Relaxed crystal structures

LiAu2Zn (Fm-3m), relaxed in r2SCAN:
{"group": "Fm-3m", "cell": {"a": 6.229}, "sites": [["Zn", "4a", 0, 0, 0], ["Li", "4b", 0.5, 0.5, 0.5], ["Au", "8c", 0.25, 0.25, 0.25]]}

NaAuZn2 (Fm-3m), relaxed in r2SCAN:
{"group": "Fm-3m", "cell": {"a": 6.402}, "sites": [["Au", "4a", 0, 0, 0], ["Na", "4b", 0.5, 0.5, 0.5], ["Zn", "8c", 0.25, 0.25, 0.25]]}

LiAuZn2 (Fm-3m), relaxed in BEEF-vdW:
{"group": "Fm-3m", "cell": {"a": 6.295}, "sites": [["Au", "4a", 0, 0, 0], ["Li", "4b", 0.5, 0.5, 0.5], ["Zn", "8c", 0.25, 0.25, 0.25]]}

Au4Zn3Al5 (P-43m), relaxed in r2SCAN:
{"group": "P-43m", "cell": {"a": 6.011}, "sites": [["Au", "4e", 0.247, 0.247, 0.247], ["Zn", "3c", 0, 0.5, 0.5], ["Al", "1a", 0, 0, 0], ["Al", "1b", 0.5, 0.5, 0.5], ["Al", "3d", 0.5, 0, 0]]}

CaAuZn (Pnma), relaxed in BEEF-vdW:
{"group": "Pnma", "cell": {"a": 7.347, "b": 4.552, "c": 8.115}, "sites": [["Ca", "4c", 0.0098, 0.25, 0.7011], ["Zn", "4c", 0.1784, 0.25, 0.0775], ["Au", "4c", 0.2806, 0.25, 0.4016]]}

Au4Zn3Al5 (P-42m), relaxed in r2SCAN:
{"group": "P-42m", "cell": {"a": 5.989, "c": 6.072}, "sites": [["Au", "4n", 0.2529, 0.2529, 0.2535], ["Zn", "1a", 0, 0, 0], ["Zn", "1c", 0, 0, 0.5], ["Zn", "1d", 0.5, 0.5, 0], ["Al", "1b", 0.5, 0.5, 0.5], ["Al", "2e", 0.5, 0, 0], ["Al", "2f", 0.5, 0, 0.5]]}
